Relaxed structures from a DFT study of a vacancy of O at the 180° domain wall on (010) in polar orthorhombic (Pca21) Hf0.5Zr0.5O2

They can include metastable forms and reference structures, such as a clean host or a free molecule. Learned potentials proposed many of the starting structures, and made any amorphous part.

The defect with the wall at one place (Hf36O143Zr36, charge +1, net moment 1 μB), relaxed in r2SCAN+rVV10:
215
Lattice="5.0629 5.2509 0 -5.0629 5.2509 0 -0.0001 0.0004 45.5355" pbc="T T T"
O -1.254 4.101 0.003
O 3.808 4.101 0.003
O -3.781 6.321 0.015
O 1.282 6.321 0.015
Hf 0.063 2.564 1.212
Zr -2.422 5.35 1.241
Zr 2.642 5.35 1.241
Hf 0.063 7.815 1.212
O 1.785 1.961 2.235
O 1.785 7.212 2.235
O -0.744 0.827 2.278
O -0.744 6.078 2.278
O -0.832 3.49 2.782
O -3.365 4.548 2.834
O 1.698 4.548 2.835
O -0.832 8.741 2.782
Zr -2.537 2.808 3.884
Zr 2.526 2.808 3.883
Hf -0.008 5.145 3.904
Hf -0.007 10.396 3.904
O -1.246 1.472 4.898
O -3.793 6.488 4.895
O 1.27 6.488 4.895
O -1.246 6.723 4.898
O 1.269 3.871 5.249
O -1.246 4.087 5.248
O 3.817 4.087 5.248
O 1.269 9.122 5.249
Hf 0.006 2.51 6.251
Zr -2.523 5.448 6.257
Zr 2.54 5.448 6.257
Hf 0.006 7.76 6.251
O 1.811 1.984 7.244
O 1.812 7.235 7.243
O -0.71 0.773 7.27
O -0.71 6.024 7.27
O -0.708 3.398 7.93
O -0.708 8.649 7.93
O -3.25 4.612 7.956
O 1.813 4.612 7.956
Zr -2.523 2.825 8.934
Zr 2.54 2.825 8.934
Hf 0.007 5.136 8.941
Hf 0.007 10.387 8.941
O -1.251 1.464 9.953
O -3.799 6.5 9.951
O 1.264 6.5 9.951
O -1.251 6.715 9.953
O 1.273 3.864 10.305
O -1.244 4.102 10.301
O 3.819 4.102 10.301
O 1.273 9.115 10.305
Hf -0.01 2.525 11.289
Zr -2.539 5.438 11.308
Zr 2.524 5.438 11.308
Hf -0.01 7.776 11.289
O -0.844 0.877 12.423
O 1.687 1.922 12.369
O -0.844 6.128 12.424
O 1.687 7.173 12.37
O -0.745 3.462 12.918
O -0.745 8.713 12.918
O -3.28 4.59 12.962
O 1.783 4.59 12.962
Zr -2.421 2.733 13.948
Zr -2.421 7.984 13.948
Hf -4.997 5.199 13.979
Hf 0.066 5.199 13.979
O -1.268 1.488 15.205
O 1.287 3.705 15.184
O -1.228 4.19 15.22
O 3.835 4.19 15.221
O -3.822 6.409 15.237
O 1.241 6.409 15.237
O -1.268 6.738 15.205
O 1.288 8.956 15.185
Hf -0.036 2.707 16.393
Zr -2.605 5.163 16.415
Zr 2.458 5.163 16.415
Hf -0.036 7.958 16.394
O -1.768 3.304 17.442
O -1.769 8.554 17.442
O 0.759 4.457 17.48
O 0.759 9.708 17.48
O 0.801 1.809 18.02
O 0.8 7.06 18.021
O -1.729 5.954 18.067
O 3.335 5.956 18.064
Hf 0.006 0.132 19.086
Hf 0.006 5.378 19.088
Zr -2.529 7.715 19.068
Zr 2.535 7.717 19.068
O 1.254 3.807 20.108
O -1.262 4.03 20.109
O 3.801 4.031 20.105
O 1.255 9.064 20.11
O -1.284 1.403 20.466
O -3.834 6.442 20.474
O 1.23 6.443 20.468
O -1.286 6.652 20.472
Hf -0.012 2.767 21.439
Zr -2.546 5.079 21.441
Zr 2.517 5.079 21.435
Hf -0.016 8.024 21.427
O -1.83 8.539 22.45
O -1.828 3.289 22.452
O 0.685 4.512 22.466
O 0.688 9.758 22.481
O 0.67 7.144 23.148
O 0.677 1.893 23.168
O -1.859 5.904 23.188
O 3.22 5.904 23.169
Hf -0.023 0.154 24.137
Hf -0.021 5.41 24.12
Zr -2.548 7.704 24.123
Zr 2.49 7.694 24.111
O 1.236 3.848 25.12
O -1.266 4.012 25.143
O 3.786 4.022 25.148
O 1.244 9.09 25.152
O -1.312 1.397 25.503
O 1.214 6.439 25.528
O -1.294 6.652 25.526
O -3.861 6.489 25.586
Hf -0.059 2.811 26.401
Zr -2.557 5.09 26.506
Zr 2.516 5.068 26.487
Hf -0.014 8.019 26.486
O -1.819 3.295 27.493
O -4.366 4.554 27.532
O -1.806 8.545 27.508
O 0.723 4.39 27.56
O -1.839 5.927 28.208
O 3.298 5.93 28.175
O 0.7 7.097 28.163
Hf 4.998 5.29 29.239
Hf -0.018 5.367 29.203
Zr -2.484 7.7 29.225
Zr 2.521 7.674 29.19
O 1.223 3.771 30.166
O -1.298 4.004 30.167
O 3.766 3.985 30.194
O 1.218 9.014 30.183
O -3.827 6.419 30.395
O 1.241 6.402 30.542
O -1.278 1.354 30.56
O -1.269 6.617 30.575
Hf -0.035 2.751 31.545
Zr 2.492 5.05 31.598
Zr -2.565 5.052 31.559
Hf -0.004 7.977 31.585
O -1.847 3.264 32.51
O 0.674 4.487 32.544
O -1.832 8.507 32.523
O 0.673 9.751 32.525
O 0.724 1.836 33.171
O -1.815 5.884 33.239
O 0.717 7.099 33.227
O 3.244 5.894 33.253
Zr -2.53 7.669 34.249
Hf 0.002 0.121 34.257
Hf -0.002 5.369 34.267
Zr 2.537 7.677 34.262
O 1.242 3.799 35.201
O -1.273 3.99 35.209
O 3.792 3.99 35.205
O 1.243 9.055 35.201
O -1.247 1.363 35.595
O -3.801 6.432 35.583
O 1.266 6.433 35.599
O -1.252 6.611 35.594
Hf 0.003 2.751 36.602
Zr -2.534 5.049 36.61
Zr 2.534 5.046 36.608
Hf 0.001 8.001 36.599
O -1.823 3.258 37.556
O 0.7 4.492 37.583
O -1.822 8.507 37.556
O 0.698 9.743 37.581
O 0.713 1.857 38.258
O -1.811 5.889 38.287
O 3.253 5.89 38.286
O 0.707 7.112 38.262
Hf 0.005 0.12 39.294
Hf 0.005 5.371 39.294
Zr -2.527 7.681 39.29
Zr 2.534 7.681 39.289
O 1.251 3.795 40.267
O -1.264 4.005 40.267
O 3.798 4.005 40.267
O 1.25 9.046 40.267
O -1.248 1.385 40.628
O -3.795 6.414 40.626
O 1.268 6.414 40.627
O -1.248 6.635 40.63
Hf 0.02 2.735 41.639
Hf 0.021 7.986 41.639
Zr -2.513 5.07 41.659
Zr 2.55 5.07 41.66
O -1.708 3.315 42.673
O -4.242 4.41 42.721
O 0.821 4.41 42.721
O -1.707 8.566 42.674
O 0.766 1.811 43.253
O -1.763 5.911 43.293
O 3.3 5.912 43.292
O 0.766 7.062 43.253
Hf -0.032 0.066 44.333
Hf -0.031 5.317 44.333
Zr -2.605 7.776 44.31
Zr 2.458 7.776 44.31
O -1.233 1.553 45.511
O 1.254 3.774 45.502
O -1.232 6.804 45.511
O 1.254 9.025 45.502

The defect with the wall at one place (Hf36O143Zr36, charge +1, net moment 1 μB), relaxed in r2SCAN+rVV10:
215
Lattice="5.0629 5.2509 0 -5.0629 5.2509 0 -0.0001 0.0004 45.5355" pbc="T T T"
O 1.214 3.764 0.012
O -1.296 4.097 0.038
O 3.767 4.097 0.038
O -3.895 6.314 0.022
O 1.168 6.314 0.022
O 1.214 9.015 0.012
Hf -0.023 2.546 1.193
Zr -2.517 5.34 1.213
Zr 2.546 5.341 1.214
Hf -0.022 7.797 1.195
O 1.704 1.944 2.248
O 1.708 7.198 2.245
O -0.821 6.049 2.285
O 4.243 6.048 2.284
O -0.859 3.443 2.821
O -0.858 8.696 2.822
O -3.392 4.548 2.869
O 1.669 4.547 2.868
Zr -2.592 2.788 3.869
Zr 2.47 2.788 3.866
Hf -0.064 5.124 3.887
Hf -0.06 10.379 3.886
O -1.313 1.445 4.916
O -3.857 6.472 4.92
O 1.201 6.472 4.907
O -1.318 6.698 4.915
O 1.23 3.845 5.276
O -1.288 4.067 5.269
O 3.777 4.067 5.266
O 1.229 9.102 5.275
Hf -0.046 2.483 6.243
Zr -2.575 5.424 6.243
Zr 2.49 5.421 6.235
Hf -0.052 7.744 6.231
O 1.751 7.208 7.245
O 1.744 1.948 7.297
O -0.756 6.009 7.277
O 4.304 5.998 7.289
O -0.75 3.372 7.941
O -3.273 4.611 7.993
O 1.786 4.592 7.975
O -0.732 8.628 7.955
Zr -2.583 2.789 8.899
Zr 2.516 2.808 8.94
Hf -0.019 5.111 8.909
Hf -0.021 10.365 8.947
O -1.302 1.435 9.92
O -1.29 6.672 9.942
O 1.224 6.463 9.953
O -3.837 6.487 10.1
O 1.247 3.828 10.341
O -1.269 4.047 10.301
O 3.795 4.07 10.324
O 1.247 9.079 10.313
Hf -0.108 2.51 11.249
Zr -2.517 5.358 11.276
Zr 2.501 5.426 11.3
Hf -0.036 7.734 11.299
O -0.72 0.782 12.306
O -0.788 6.029 12.34
O 1.78 7.21 12.303
O -0.755 3.395 12.96
O 1.754 4.506 12.968
O -3.284 4.66 12.993
O -0.749 8.648 12.975
Zr -2.563 2.821 14.005
Hf -0.033 5.118 14.012
Hf -0.029 10.393 13.994
Zr 2.538 2.855 14.078
O -3.803 6.543 14.908
O -1.271 1.453 14.967
O 1.253 6.496 14.959
O -1.257 6.699 14.987
O -1.286 4.072 15.347
O 3.767 4.066 15.348
O 1.224 9.148 15.346
O 1.234 3.901 15.375
Hf -0.029 2.502 16.359
Zr -2.555 5.458 16.364
Zr 2.507 5.463 16.38
Hf -0.009 7.744 16.368
O -0.701 0.747 17.325
O 1.808 1.996 17.293
O -0.713 5.999 17.341
O 1.814 7.25 17.309
O -0.73 3.384 18.023
O -3.271 4.612 18.046
O -0.732 8.637 18.018
O 1.793 4.615 18.058
Zr -2.567 2.829 19.061
Zr 2.494 2.824 19.051
Hf -0.038 5.122 19.062
Hf -0.037 10.373 19.057
O -1.282 1.439 20.001
O -3.829 6.511 19.999
O 1.233 6.512 20.003
O -1.283 6.693 20.006
O 1.215 3.885 20.399
O -1.302 4.062 20.397
O 3.761 4.062 20.392
O 1.214 9.141 20.397
Hf -0.039 2.494 21.396
Zr 2.493 5.449 21.405
Zr -2.571 5.452 21.407
Hf -0.04 7.746 21.396
O 1.784 1.988 22.356
O -0.737 6.005 22.382
O 4.326 6.004 22.381
O 1.786 7.24 22.354
O -0.744 3.385 23.061
O -3.287 4.608 23.088
O 1.776 4.609 23.088
O -0.746 8.636 23.061
Zr -2.572 2.816 24.086
Zr 2.491 2.817 24.087
Hf -0.042 5.125 24.091
Hf -0.042 10.376 24.091
O -1.289 1.452 25.068
O -3.837 6.493 25.067
O 1.226 6.493 25.067
O -1.289 6.703 25.068
O 1.211 3.861 25.43
O -1.305 4.085 25.426
O 3.758 4.085 25.427
O 1.211 9.112 25.429
Hf -0.059 2.512 26.437
Hf -0.059 7.763 26.437
Zr -2.589 5.428 26.456
Zr 2.474 5.428 26.457
O 1.666 1.93 27.475
O -0.863 6.09 27.523
O 4.2 6.09 27.523
O 1.666 7.181 27.475
O -0.804 3.437 28.052
O -3.339 4.586 28.092
O 1.724 4.586 28.092
O -0.804 8.688 28.052
Zr -2.496 2.723 29.107
Zr 2.567 2.723 29.107
Hf -0.006 5.182 29.13
Hf -0.006 10.433 29.13
O -1.296 1.474 30.306
O 1.197 3.696 30.311
O -3.85 6.399 30.339
O 1.213 6.399 30.339
O -1.297 6.725 30.306
O 1.197 8.947 30.311
O -1.318 4.178 30.35
O 3.745 4.178 30.35
Hf -0.103 2.687 31.545
Hf -0.103 7.938 31.545
Zr -2.679 5.15 31.572
Zr 2.384 5.15 31.572
O -1.826 3.288 32.57
O 0.702 4.427 32.612
O -1.826 8.539 32.57
O 0.702 9.678 32.612
O 0.785 1.766 33.121
O 0.785 7.017 33.121
O -1.745 5.951 33.173
O 3.318 5.951 33.173
Hf -0.036 0.106 34.237
Hf -0.036 5.357 34.237
Zr -2.57 7.695 34.217
Zr 2.493 7.695 34.217
O 1.203 3.781 35.234
O -1.313 4.014 35.232
O 3.75 4.014 35.232
O 1.203 9.032 35.234
O -1.315 1.381 35.586
O -3.863 6.416 35.585
O 1.2 6.416 35.585
O -1.315 6.632 35.586
Hf -0.052 2.743 36.584
Zr -2.585 5.056 36.59
Zr 2.478 5.056 36.59
Hf -0.052 7.994 36.584
O -1.857 3.269 37.581
O 0.665 4.479 37.608
O -1.857 8.52 37.581
O 0.665 9.73 37.608
O 0.658 1.856 38.267
O -1.863 5.892 38.293
O 3.2 5.892 38.294
O 0.658 7.106 38.267
Hf -0.057 0.116 39.275
Hf -0.057 5.367 39.275
Zr -2.59 7.68 39.267
Zr 2.473 7.68 39.267
O 1.201 3.788 40.292
O -1.314 4.006 40.29
O 3.749 4.006 40.29
O 1.201 9.04 40.292
O -1.325 1.391 40.641
O -3.871 6.4 40.638
O 1.192 6.4 40.638
O -1.325 6.642 40.642
Hf -0.041 2.728 41.624
Zr -2.575 5.068 41.643
Zr 2.488 5.067 41.643
Hf -0.041 7.979 41.624
O -1.731 3.337 42.712
O -1.731 8.588 42.713
O 0.801 4.372 42.767
O 0.801 9.623 42.767
O 0.692 1.789 43.253
O -1.836 5.919 43.297
O 3.227 5.92 43.296
O 0.692 7.04 43.253
Zr 2.365 2.523 44.283
Hf -0.122 5.305 44.312
Hf 4.941 5.305 44.312
Zr 2.364 7.774 44.282
O -1.348 1.549 45.522
O -1.348 6.8 45.524

The defect with the wall at one place (Hf36O143Zr36, charge +1, net moment 1 μB), relaxed in r2SCAN+rVV10:
215
Lattice="5.0629 5.2509 0 -5.0629 5.2509 0 -0.0001 0.0004 45.5355" pbc="T T T"
O -1.253 4.104 0.013
O 3.81 4.104 0.013
O -3.806 6.326 0.015
O 1.257 6.326 0.015
Hf 0.047 2.565 1.2
Zr -2.44 5.353 1.226
Zr 2.623 5.353 1.226
Hf 0.047 7.816 1.201
O 1.773 1.966 2.234
O 1.773 7.217 2.234
O -0.756 0.825 2.275
O -0.756 6.076 2.275
O -0.827 3.481 2.793
O -3.36 4.559 2.843
O 1.703 4.559 2.843
O -0.827 8.732 2.793
Zr -2.544 2.81 3.873
Zr 2.519 2.81 3.873
Hf -0.015 5.147 3.893
Hf -0.014 10.398 3.893
O -1.259 1.471 4.899
O -3.806 6.492 4.897
O 1.257 6.492 4.897
O -1.259 6.722 4.9
O 1.266 3.872 5.253
O -1.249 4.089 5.252
O 3.814 4.089 5.252
O 1.266 9.123 5.253
Hf -0.002 2.512 6.24
Zr -2.531 5.449 6.246
Zr 2.532 5.449 6.246
Hf -0.002 7.763 6.24
O 1.8 1.983 7.247
O 1.801 7.234 7.247
O -0.721 0.778 7.274
O -0.722 6.03 7.275
O -0.709 3.397 7.932
O -0.709 8.648 7.933
O -3.251 4.615 7.959
O 1.812 4.615 7.959
Zr -2.525 2.826 8.922
Zr 2.539 2.826 8.923
Hf 0.005 5.138 8.931
Hf 0.005 10.389 8.931
O -1.258 1.467 9.958
O -3.805 6.5 9.958
O 1.257 6.5 9.956
O -1.258 6.718 9.961
O 1.275 3.861 10.307
O -1.242 4.11 10.302
O 3.821 4.109 10.303
O 1.275 9.112 10.307
Hf -0.015 2.528 11.28
Zr -2.543 5.438 11.3
Zr 2.519 5.439 11.3
Hf -0.013 7.78 11.281
O 1.658 1.908 12.388
O -0.872 6.149 12.444
O 4.192 6.146 12.44
O 1.663 7.162 12.383
O -0.75 3.474 12.911
O -0.747 8.726 12.913
O -3.282 4.585 12.96
O 1.78 4.583 12.958
Zr -2.415 2.732 13.936
Zr -2.412 7.982 13.932
Hf -4.992 5.206 13.967
Hf 0.069 5.199 13.967
O -1.281 1.493 15.214
O 1.301 3.697 15.183
O -1.214 4.189 15.223
O 3.849 4.193 15.219
O 1.228 6.407 15.241
O -1.284 6.742 15.221
O 1.301 8.955 15.188
O -3.838 6.402 15.258
Hf -0.03 2.706 16.391
Zr -2.6 5.16 16.407
Zr 2.462 5.164 16.399
Hf -0.037 7.965 16.38
O -1.765 8.557 17.448
O -1.761 3.309 17.451
O 0.757 4.463 17.47
O 0.762 9.708 17.492
O 0.788 1.821 18.047
O 0.785 7.065 18.019
O -1.751 5.952 18.08
O 3.329 5.954 18.056
Hf -0.002 0.136 19.088
Hf 0.001 5.388 19.069
Zr -2.528 7.724 19.066
Zr 2.508 7.717 19.05
O 1.244 3.823 20.093
O -1.255 4.034 20.119
O 3.794 4.044 20.12
O 1.253 9.067 20.125
O -1.31 1.414 20.44
O 1.217 6.424 20.468
O -3.861 6.472 20.529
O -1.29 6.667 20.466
Hf -0.055 2.802 21.366
Zr 2.519 5.077 21.448
Hf -0.01 8.013 21.447
Zr -2.551 5.096 21.466
O -1.802 3.301 22.463
O 0.74 4.385 22.528
O -4.348 4.55 22.5
O -1.789 8.553 22.476
O 3.323 5.941 23.124
O 0.722 7.088 23.113
O -1.821 5.936 23.161
Zr 2.528 7.676 24.148
Hf 5.005 5.287 24.198
Hf -0.012 5.365 24.16
Zr -2.481 7.705 24.182
O 1.226 3.768 25.131
O -1.294 4.008 25.131
O 1.222 9.01 25.146
O 3.769 3.989 25.157
O -3.823 6.418 25.354
O -1.276 1.356 25.52
O 1.244 6.4 25.501
O -1.267 6.621 25.533
Hf -0.033 2.751 26.506
Zr -2.562 5.054 26.518
Hf -0.002 7.977 26.544
Zr 2.494 5.051 26.558
O -1.845 3.265 27.472
O 0.677 4.488 27.507
O -1.83 8.508 27.485
O 0.676 9.752 27.486
O 0.726 1.837 28.133
O -1.812 5.885 28.2
O 3.246 5.895 28.215
O 0.719 7.099 28.188
Hf 0.003 0.122 29.217
Hf 0 5.37 29.227
Zr -2.528 7.668 29.209
Zr 2.539 7.677 29.222
O 1.244 3.8 30.161
O -1.271 3.989 30.168
O 3.794 3.989 30.164
O 1.245 9.057 30.161
O -3.801 6.435 30.546
O -1.247 1.36 30.558
O 1.266 6.436 30.562
O -1.252 6.609 30.558
Hf 0.002 2.753 31.56
Zr -2.535 5.047 31.568
Zr 2.533 5.044 31.566
Hf 0 8.004 31.557
O -1.833 3.252 32.509
O 0.689 4.499 32.536
O -1.833 8.501 32.509
O 0.687 9.75 32.534
O 0.706 1.862 33.225
O 0.7 7.118 33.229
O -1.818 5.884 33.254
O 3.245 5.885 33.253
Zr -2.522 7.674 34.25
Zr 2.539 7.674 34.249
Hf 0.01 0.127 34.255
Hf 0.01 5.378 34.254
O 1.257 3.809 35.206
O -1.259 3.989 35.205
O 3.803 3.989 35.205
O 1.257 9.061 35.206
O -1.246 1.361 35.6
O -3.793 6.437 35.599
O 1.27 6.436 35.599
O -1.246 6.612 35.601
Hf 0.009 2.753 36.59
Zr -2.523 5.049 36.599
Zr 2.54 5.049 36.599
Hf 0.01 8.004 36.59
O -1.815 3.26 37.558
O 0.706 4.493 37.585
O -1.815 8.511 37.558
O 0.706 9.744 37.585
O 0.706 1.865 38.265
O -1.815 5.889 38.291
O 3.248 5.889 38.291
O 0.706 7.116 38.265
Hf 0.004 0.123 39.284
Hf 0.004 5.374 39.284
Zr -2.53 7.682 39.279
Zr 2.533 7.682 39.279
O 1.254 3.797 40.271
O -1.261 4.006 40.27
O 3.802 4.006 40.27
O 1.254 9.048 40.271
O -1.255 1.387 40.632
O -3.801 6.413 40.629
O 1.262 6.413 40.629
O -1.255 6.638 40.632
Hf 0.018 2.737 41.629
Zr -2.515 5.071 41.649
Zr 2.548 5.071 41.649
Hf 0.018 7.988 41.629
O -1.701 3.322 42.68
O -4.235 4.402 42.73
O 0.828 4.402 42.73
O -1.701 8.574 42.68
O 0.754 1.809 43.251
O -1.775 5.914 43.293
O 3.288 5.914 43.293
O 0.754 7.06 43.252
Hf -0.046 0.067 44.322
Hf -0.046 5.318 44.322
Zr -2.622 7.779 44.296
Zr 2.44 7.779 44.296
O -1.257 1.556 45.51
O 1.256 3.778 45.512
O -1.257 6.807 45.51
O 1.256 9.029 45.512

The defect with the wall at one place (Hf36O143Zr36, charge +1, net moment 1 μB), relaxed in r2SCAN+rVV10:
215
Lattice="5.0629 5.2509 0 -5.0629 5.2509 0 -0.0001 0.0004 45.5355" pbc="T T T"
O -1.281 4.1 0.015
O 3.782 4.1 0.015
O -3.831 6.323 0.019
O 1.232 6.323 0.019
Hf 0.027 2.555 1.209
Zr -2.466 5.348 1.233
Zr 2.597 5.348 1.233
Hf 0.027 7.806 1.209
O 1.755 1.956 2.241
O 1.755 7.207 2.241
O -0.772 0.808 2.28
O -0.773 6.059 2.28
O -0.841 3.466 2.804
O -0.84 8.717 2.804
O -3.374 4.546 2.853
O 1.689 4.546 2.853
Zr -2.558 2.797 3.884
Zr 2.505 2.797 3.884
Hf -0.03 5.133 3.902
Hf -0.03 10.384 3.901
O -1.27 1.455 4.905
O -3.816 6.479 4.902
O 1.246 6.479 4.902
O -1.27 6.706 4.906
O 1.254 3.861 5.263
O -1.261 4.07 5.262
O 3.802 4.07 5.262
O 1.254 9.112 5.263
Hf -0.008 2.492 6.249
Hf -0.008 7.743 6.249
Zr -2.539 5.436 6.255
Zr 2.524 5.435 6.254
O 1.81 1.976 7.245
O 1.81 7.227 7.245
O -0.71 0.75 7.271
O -0.71 6.001 7.272
O -0.705 3.373 7.949
O -0.705 8.624 7.95
O -3.246 4.603 7.976
O 1.817 4.603 7.976
Zr -2.534 2.813 8.935
Zr 2.529 2.813 8.935
Hf -0.004 5.112 8.943
Hf -0.004 10.362 8.944
O -1.262 1.428 9.939
O -3.808 6.499 9.937
O 1.254 6.499 9.938
O -1.262 6.679 9.941
O 1.269 3.871 10.33
O -1.248 4.056 10.328
O 3.816 4.055 10.329
O 1.269 9.123 10.33
Hf -0.001 2.485 11.281
Zr -2.53 5.438 11.287
Zr 2.533 5.437 11.289
Hf 0.002 7.736 11.283
O -0.696 0.748 12.317
O 1.818 1.968 12.294
O -0.702 6.004 12.321
O 1.824 7.223 12.288
O -0.677 3.367 12.994
O -3.216 4.605 13.025
O 1.847 4.602 13.023
O -0.671 8.617 13
Zr -2.505 2.813 13.969
Zr 2.56 2.806 13.968
Hf 0.024 5.11 13.976
Hf 0.03 10.366 13.977
O -1.237 1.437 14.993
O -3.779 6.482 15.015
O 1.274 6.49 14.99
O -1.242 6.686 15.01
O 1.303 3.845 15.365
O -1.216 4.077 15.361
O 3.851 4.071 15.363
O 1.305 9.105 15.379
Hf 0.018 2.49 16.326
Zr 2.556 5.424 16.321
Hf 0.015 7.75 16.32
Zr -2.51 5.418 16.352
O -0.773 0.812 17.43
O 1.726 1.899 17.449
O 1.746 7.16 17.38
O -0.782 6.093 17.456
O -0.703 3.429 17.969
O 1.85 4.554 18.009
O -0.664 8.683 18.009
O -3.21 4.592 18.07
Zr -2.433 2.737 18.97
Hf 0.12 5.132 18.987
Hf -4.967 5.183 19.035
Zr -2.374 8.01 18.99
O -1.179 1.522 20.108
O 1.346 6.35 20.162
O -1.187 6.747 20.214
O 1.357 3.681 20.299
O -1.136 4.142 20.321
O 3.886 4.191 20.338
O 1.341 8.92 20.322
O -3.787 6.351 20.375
Hf -0.02 2.611 21.433
Zr -2.472 5.197 21.471
Zr 2.516 5.263 21.48
Hf 0.001 7.886 21.466
O 3.958 6.282 22.672
O 1.256 6.844 22.746
O -1.288 3.594 22.758
O 1.244 4.222 22.768
O -3.817 4.38 22.771
O -1.245 8.842 22.798
O -1.41 6.269 22.875
Hf -0.043 5.219 24.059
Hf 4.942 5.156 24.074
Zr -2.549 7.833 24.097
Zr 2.503 7.863 24.068
O -3.867 6.312 25.13
O 1.111 3.652 25.229
O 3.634 4.126 25.24
O -1.39 4.171 25.215
O 1.126 8.893 25.206
O -1.371 1.466 25.336
O 1.13 6.318 25.346
O -1.393 6.739 25.448
Hf -0.193 2.736 26.536
Zr -2.701 5.158 26.519
Zr 2.34 5.109 26.565
Hf -0.138 7.957 26.554
O -1.909 3.338 27.504
O 3.195 3.336 27.547
O 0.626 9.731 27.508
O 0.623 4.452 27.557
O 0.762 1.781 28.029
O -1.801 5.963 28.145
O 3.273 5.992 28.122
O 0.739 7.045 28.107
Hf -0.073 0.124 29.194
Hf -0.078 5.381 29.225
Zr -2.601 7.699 29.2
Zr 2.462 7.708 29.208
O 1.159 3.798 30.173
O -1.358 4.027 30.176
O 3.71 4.033 30.176
O 1.157 9.055 30.162
O -1.328 1.393 30.532
O -3.885 6.436 30.516
O 1.187 6.444 30.543
O -1.332 6.644 30.546
Hf -0.08 2.763 31.561
Zr -2.618 5.072 31.57
Zr 2.453 5.067 31.569
Hf -0.078 8.019 31.561
O -1.902 3.274 32.513
O 0.623 4.509 32.541
O -1.898 8.525 32.517
O 0.623 9.762 32.54
O 0.652 1.871 33.214
O -1.875 5.904 33.247
O 3.192 5.908 33.244
O 0.644 7.127 33.222
Zr 2.476 7.691 34.25
Hf -0.053 0.141 34.257
Hf -0.053 5.391 34.255
Zr -2.584 7.69 34.251
O 1.194 3.82 35.209
O -1.322 4.005 35.208
O 3.742 4.006 35.209
O 1.194 9.073 35.209
O -1.307 1.377 35.599
O -3.854 6.448 35.598
O 1.209 6.448 35.598
O -1.307 6.628 35.601
Hf -0.049 2.765 36.594
Zr -2.581 5.063 36.603
Zr 2.481 5.063 36.603
Hf -0.049 8.016 36.595
O -1.87 3.273 37.562
O 0.652 4.503 37.589
O -1.87 8.524 37.562
O 0.652 9.754 37.589
O 0.657 1.875 38.266
O -1.863 5.9 38.293
O 3.2 5.901 38.293
O 0.657 7.126 38.266
Hf -0.044 0.133 39.289
Hf -0.044 5.384 39.289
Zr -2.577 7.692 39.283
Zr 2.486 7.692 39.284
O 1.208 3.806 40.276
O -1.307 4.015 40.275
O 3.756 4.015 40.275
O 1.208 9.057 40.276
O -1.299 1.397 40.635
O -3.845 6.421 40.632
O 1.218 6.421 40.632
O -1.299 6.648 40.636
Hf -0.023 2.743 41.636
Hf -0.023 7.994 41.636
Zr -2.557 5.079 41.655
Zr 2.506 5.079 41.654
O -1.742 3.329 42.685
O 0.788 4.411 42.733
O -1.742 8.58 42.685
O 0.788 9.662 42.734
O 0.72 1.817 43.258
O -1.807 5.92 43.297
O 3.256 5.92 43.297
O 0.72 7.068 43.258
Zr 2.413 2.528 44.305
Hf -0.079 5.321 44.329
Hf 4.984 5.321 44.329
Zr 2.413 7.779 44.305
O -1.284 1.553 45.519
O 1.228 3.776 45.523
O -1.284 6.804 45.519
O 1.228 9.027 45.523
